Relaxed structures: P4/nmm CuMnAs(100) on Pnma TiSi(001)

2 cells of CuMnAs(100) on 2 of TiSi(001), with [01-1] along [010]; the film is strained by +1.8% and −2.1% in the plane and +0.2% along its normal. The learned potential PET-MAD placed the film on the substrate, for up to three pairs of terminations. DFT then relaxed up to 6 Å on each side of the interface, with the rest of the substrate held and the rest of the film rigid, and the same atoms of each slab alone.

The interface (14 As, 14 Cu, 14 Mn, 20 Si and 20 Ti atoms), relaxed in r2SCAN+rVV10:
82
Lattice="-7.2539 0 0 -3.6269 -6.4998 0 0 0 38.4" pbc="T T F"
Si -8.162 -6.284 7.118
Si -4.535 -6.284 7.118
Ti -6.35 -4.592 7.216
Ti -2.723 -4.592 7.216
Si -8.163 -2.946 8.043
Si -4.536 -2.946 8.043
Ti -6.349 -1.117 8.278
Ti -2.722 -1.117 8.278
Ti -8.162 -5.337 9.566
Ti -4.535 -5.337 9.566
Si -6.348 -3.519 9.601
Si -2.721 -3.519 9.601
Ti -8.161 -2.097 10.726
Ti -4.534 -2.097 10.726
Si -6.348 -0.286 10.677
Si -2.721 -0.286 10.677
Ti -6.347 -4.393 12.014
Ti -2.72 -4.393 12.014
Si -8.161 -6.214 12.097
Si -4.534 -6.214 12.097
Si -8.161 -2.964 13.146
Si -4.534 -2.964 13.146
Ti -6.35 -1.152 13.213
Ti -2.723 -1.142 13.231
Ti -8.163 -5.35 14.494
Ti -4.553 -5.335 14.508
Si -6.356 -3.529 14.621
Si -2.73 -3.529 14.589
Si -6.407 -0.271 15.596
Ti -8.187 -2.1 15.725
Ti -4.548 -2.072 15.721
Si -2.698 -0.255 15.665
Si -8.21 -6.21 16.964
Ti -2.718 -4.376 16.979
Ti -6.412 -4.375 17.071
Si -4.52 -6.212 17.211
Ti -6.253 -1.286 18.012
Si -4.497 -3.154 18.096
Si -8.287 -2.858 18.179
Ti -2.869 -1.059 18.233
Cu -8.455 -5.21 19.033
As -6.281 -5.404 19.956
Mn -2.695 -3.365 20.024
Mn -0.549 -0.209 19.964
Cu -6.963 -2.951 20.075
As -4.721 -1.856 20.125
Cu -7.907 -4.604 21.711
As -2.984 -5.292 21.753
Mn -5.108 -4.005 21.836
Mn -3.274 -0.673 21.822
As -1.235 -2.095 21.883
Cu -6.181 -1.24 21.967
Cu -8.837 -6.099 23.677
As -6.48 -5.348 23.715
Mn -2.555 -3.421 23.695
Cu -7.04 -2.922 23.71
As -4.671 -2.093 23.736
Mn -0.734 -0.144 23.722
As -3.027 -5.259 25.586
Cu -7.937 -4.492 25.586
Mn -5.182 -3.971 25.586
As -1.213 -2.009 25.586
Cu -6.124 -1.242 25.586
Mn -3.369 -0.722 25.586
Cu -8.844 -6.117 27.479
As -6.501 -5.35 27.479
Mn -2.532 -3.388 27.479
Cu -7.031 -2.867 27.479
As -4.688 -2.1 27.479
Mn -0.718 -0.138 27.479
As -3.027 -5.259 29.371
Cu -7.937 -4.492 29.371
Mn -5.182 -3.971 29.371
As -1.213 -2.009 29.371
Cu -6.124 -1.242 29.371
Mn -3.369 -0.722 29.371
Cu -8.844 -6.117 31.263
As -6.501 -5.35 31.263
Mn -2.532 -3.388 31.263
Cu -7.031 -2.867 31.263
As -4.688 -2.1 31.263
Mn -0.718 -0.138 31.263

The strained slab of P4/nmm CuMnAs(100) alone (14 As, 14 Cu and 14 Mn atoms), relaxed in r2SCAN+rVV10:
42
Lattice="-7.2539 0 0 -3.6269 -6.4998 0 0 0 25.6" pbc="T T F"
As -6.648 -5.194 7.042
As -4.835 -1.944 7.042
Cu -8.898 -6.056 7.309
Mn -2.64 -3.283 7.338
Cu -7.084 -2.806 7.309
Mn -0.826 -0.033 7.338
Mn -5.234 -3.866 8.921
Mn -3.421 -0.616 8.921
As -3.085 -5.178 9.056
Cu -7.934 -4.446 9.093
As -1.272 -1.928 9.056
Cu -6.12 -1.196 9.093
Cu -8.89 -6.047 10.929
As -6.527 -5.267 10.926
Mn -2.584 -3.311 10.925
Cu -7.076 -2.797 10.929
As -4.713 -2.017 10.926
Mn -0.771 -0.061 10.925
As -3.077 -5.174 12.8
Cu -7.988 -4.407 12.8
Mn -5.233 -3.886 12.8
As -1.263 -1.924 12.8
Cu -6.174 -1.157 12.8
Mn -3.419 -0.636 12.8
Cu -8.894 -6.032 14.693
As -6.551 -5.265 14.693
Mn -2.582 -3.303 14.693
Cu -7.081 -2.782 14.693
As -4.738 -2.015 14.693
Mn -0.768 -0.053 14.693
As -3.077 -5.174 16.585
Cu -7.988 -4.407 16.585
Mn -5.233 -3.886 16.585
As -1.263 -1.924 16.585
Cu -6.174 -1.157 16.585
Mn -3.419 -0.636 16.585
Cu -8.894 -6.032 18.477
As -6.551 -5.265 18.477
Mn -2.582 -3.303 18.477
Cu -7.081 -2.782 18.477
As -4.738 -2.015 18.477
Mn -0.768 -0.053 18.477
